Relaxed crystal structures

ZnSe (Fm-3m), relaxed in r2SCAN:
{"group": "Fm-3m", "cell": {"a": 5.316}, "sites": [["Zn", "4a", 0, 0, 0], ["Se", "4b", 0.5, 0.5, 0.5]]}

GaN (Fm-3m), relaxed in r2SCAN:
{"group": "Fm-3m", "cell": {"a": 4.217}, "sites": [["Ga", "4a", 0, 0, 0], ["N", "4b", 0.5, 0.5, 0.5]]}
